Relaxed point defects in KBiTe2 (R-3m)

Each is one defect in a periodic cell, named by the atoms that it adds and removes. Nearby atoms may have rearranged, and its site needn't be the most stable one. Unless it was free, the lattice is the bulk crystal's, which may come from another functional.

One Te vacancy (Bi16K16Te31), relaxed in r2SCAN+rVV10:
63
Lattice="9.0593 -5.2304 -8.1852 0 10.4608 -8.1852 18.1186 10.4608 -8.1852" pbc="T T T"
Te 22.717 13.116 -22.157
Bi 18.119 10.461 -20.457
Bi 22.668 10.494 -20.447
Bi 20.422 14.384 -20.447
Te 20.387 11.77 -18.69
Te 24.947 11.825 -18.704
Te 22.714 15.693 -18.704
K 18.119 5.232 -16.366
K 15.847 9.149 -16.365
K 20.39 9.149 -16.365
K 13.59 13.075 -16.366
K 18.119 13.084 -16.365
Te 9.059 2.626 -14.077
Te 6.804 6.533 -14.077
Te 11.315 6.533 -14.077
Te 18.119 2.617 -14.028
Te 13.521 2.655 -13.972
Te 15.843 6.528 -14.036
Te 20.394 6.528 -14.036
Te 9.059 10.382 -13.972
Te 13.575 10.457 -14.036
Te 18.119 10.461 -14.046
Te 11.326 14.383 -14.028
Te 15.851 14.398 -14.036
Bi 9.059 0.002 -12.251
Bi 13.569 0.033 -12.262
Bi 15.815 3.923 -12.262
Bi 7.002 4.043 -12.266
Bi 11.116 4.043 -12.266
Bi 9.059 7.606 -12.266
Bi 4.531 7.845 -12.251
Bi 13.588 7.845 -12.251
Bi 18.119 7.828 -12.292
Bi 6.813 11.734 -12.262
Bi 11.305 11.734 -12.262
Bi 15.838 11.777 -12.292
Te 15.85 1.31 -10.505
Te 11.29 1.364 -10.519
Te 13.523 5.232 -10.519
Te 18.119 5.236 -10.511
Te 6.826 9.095 -10.519
Te 11.293 9.095 -10.519
Te 15.846 9.149 -10.529
Te 20.392 9.149 -10.529
Te 9.059 13.072 -10.505
Te 13.594 13.073 -10.511
Te 18.119 13.085 -10.529
K 6.8 -1.28 -8.206
K 11.319 -1.28 -8.206
K 4.528 2.615 -8.181
K 2.291 6.529 -8.206
K 15.827 6.529 -8.206
K 4.551 10.442 -8.206
K 13.568 10.442 -8.206
K 18.119 10.461 -8.228
K 9.059 2.557 -8.125
K 6.744 6.567 -8.125
K 11.375 6.567 -8.125
Te 4.543 -0.004 -5.851
Te 2.268 3.937 -5.851
Te 6.793 3.922 -5.843
Bi 2.28 1.316 -4.106
Te 4.525 2.612 -2.326
